Relaxed surfaces of Sm2RhAg (Fm-3m)

Miller indices refer to the conventional cell with roughly a = 7.2 Å. A slab's termination, or an adsorbate's site, needn't be the most stable one. Unless it was free, the lattice is the bulk crystal's, which may come from another functional.

A (110) slab (6 Ag, 6 Rh and 12 Sm atoms), relaxed in r2SCAN:
24
Lattice="5.0537 0 0 0 7.1471 0 0 0 28.0943" pbc="T T F"
Sm 2.527 1.749 7.649
Sm 2.527 5.398 7.649
Ag 0 3.574 7.772
Rh 0 0 8.166
Rh 2.527 3.574 9.883
Ag 2.527 0 10.125
Sm 0 1.806 10.263
Sm 0 5.341 10.263
Sm 2.527 1.785 12.747
Sm 2.527 5.362 12.747
Rh 0 0 12.934
Ag 0 3.574 12.893
Ag 2.527 0 15.201
Rh 2.527 3.574 15.16
Sm 0 1.789 15.348
Sm 0 5.358 15.348
Sm 2.527 1.768 17.831
Sm 2.527 5.38 17.831
Ag 0 3.574 17.97
Rh 0 0 18.212
Rh 2.527 3.574 19.928
Ag 2.527 0 20.322
Sm 0 1.825 20.445
Sm 0 5.322 20.445

A (331) slab (14 Ag, 14 Rh and 28 Sm atoms), relaxed in r2SCAN with the first 22 atoms held:
56
Lattice="10.1075 0 0 2.5269 11.0144 0 0 0 26.9375" pbc="T T F"
Sm 2.527 9.855 11.419
Sm 7.581 9.855 11.419
Rh 5.054 8.116 11.829
Rh 10.107 8.116 11.829
Sm 2.527 6.377 12.239
Sm 7.581 6.377 12.239
Ag 5.054 4.638 12.649
Ag 10.107 4.638 12.649
Sm 2.527 2.899 13.059
Sm 7.581 2.899 13.059
Rh 5.054 1.159 13.469
Rh 10.107 1.159 13.469
Sm 5.054 10.435 13.879
Sm 10.107 10.435 13.879
Ag 2.527 8.696 14.289
Ag 7.581 8.696 14.289
Sm 5.054 6.956 14.698
Sm 10.107 6.956 14.698
Rh 2.527 5.217 15.108
Rh 7.581 5.217 15.108
Sm 5.054 3.478 15.518
Sm 10.107 3.478 15.518
Ag 5.01 2.995 7.707
Sm 7.816 2.033 8.329
Sm 2.147 2.21 8.305
Sm 10.124 9.41 8.845
Sm 4.967 9.416 8.878
Rh 0.099 0.247 8.984
Rh 5.503 0.209 8.967
Ag 2.532 7.498 9.432
Ag 7.535 7.593 9.4
Sm 5.071 5.63 9.622
Sm 10.059 5.661 9.713
Rh 2.425 4.05 10.408
Rh 7.6 4.031 10.447
Sm 5.052 2.323 10.649
Sm 10.087 2.312 10.84
Ag 2.537 0.576 10.875
Ag 7.576 0.531 10.96
Ag 7.586 1.787 15.977
Sm 5.074 0.007 16.097
Ag 2.517 1.743 16.063
Sm 2.528 11.01 16.288
Rh 5.155 9.283 16.529
Rh 10.088 9.302 16.49
Sm 7.629 7.672 17.224
Sm 2.51 7.703 17.316
Ag 10.153 5.74 17.538
Ag 5.048 5.835 17.505
Rh 4.955 2.072 17.953
Rh 9.658 2.11 17.97
Sm 2.613 3.917 18.059
Sm 7.564 3.923 18.092
Sm 2.907 0.109 18.632
Sm 7.345 0.286 18.609
Ag 2.571 10.338 19.231

A (111) slab (8 Ag, 8 Rh and 16 Sm atoms), relaxed in r2SCAN:
32
Lattice="5.0537 0 0 0 8.7533 0 0 0 31.9654" pbc="T T F"
Ag 0 2.938 7.855
Sm 2.527 1.259 8.69
Sm 0 5.964 8.772
Rh 2.527 4.483 10.013
Rh 0 8.701 9.98
Sm 0 2.919 10.76
Sm 2.527 7.286 10.9
Ag 2.527 1.478 11.711
Ag 0 5.801 11.775
Sm 0 0.02 12.907
Sm 2.527 4.362 12.873
Rh 0 2.916 13.936
Rh 2.527 7.314 13.978
Sm 2.527 1.469 14.937
Sm 0 5.831 14.943
Ag 2.527 4.385 15.978
Ag 0 8.745 15.987
Sm 0 2.908 17.029
Sm 2.527 7.299 17.023
Rh 2.527 1.46 18.029
Rh 0 5.816 17.987
Sm 0 0.014 19.092
Sm 2.527 4.357 19.059
Ag 2.527 7.329 20.19
Ag 0 2.898 20.255
Sm 0 5.844 21.065
Sm 2.527 1.457 21.205
Rh 2.527 4.429 21.986
Rh 0 8.647 21.952
Sm 2.527 7.166 23.193
Sm 0 3.117 23.275
Ag 2.527 1.439 24.11

A (211) slab (8 Ag, 8 Rh and 16 Sm atoms), relaxed in r2SCAN:
32
Lattice="5.0537 0 0 0 12.3791 0 0 0 25.6722" pbc="T T F"
Sm 2.527 6.656 7.617
Ag 2.527 9.909 7.643
Sm 2.527 0.739 7.796
Rh 2.527 3.717 8.199
Sm 0 3.088 9.081
Sm 0 9.31 9.06
Ag 0 6.238 9.166
Rh 0 0.07 9.426
Rh 2.527 7.902 10.134
Ag 2.527 1.854 10.548
Sm 2.527 5.007 10.698
Sm 2.527 11.174 10.672
Sm 0 7.236 11.941
Sm 0 1.059 12.093
Ag 0 10.32 12.122
Rh 0 4.187 12.173
Rh 2.527 12.319 13.499
Sm 2.527 3.068 13.579
Ag 2.527 6.186 13.551
Sm 2.527 9.269 13.731
Sm 0 5.331 15
Sm 0 11.499 14.974
Ag 0 2.272 15.124
Rh 0 8.603 15.538
Rh 2.527 4.056 16.246
Ag 2.527 10.267 16.507
Sm 2.527 1.038 16.591
Sm 2.527 7.196 16.613
Rh 0 0.41 17.473
Sm 0 3.388 17.877
Ag 0 6.597 18.03
Sm 0 9.849 18.055
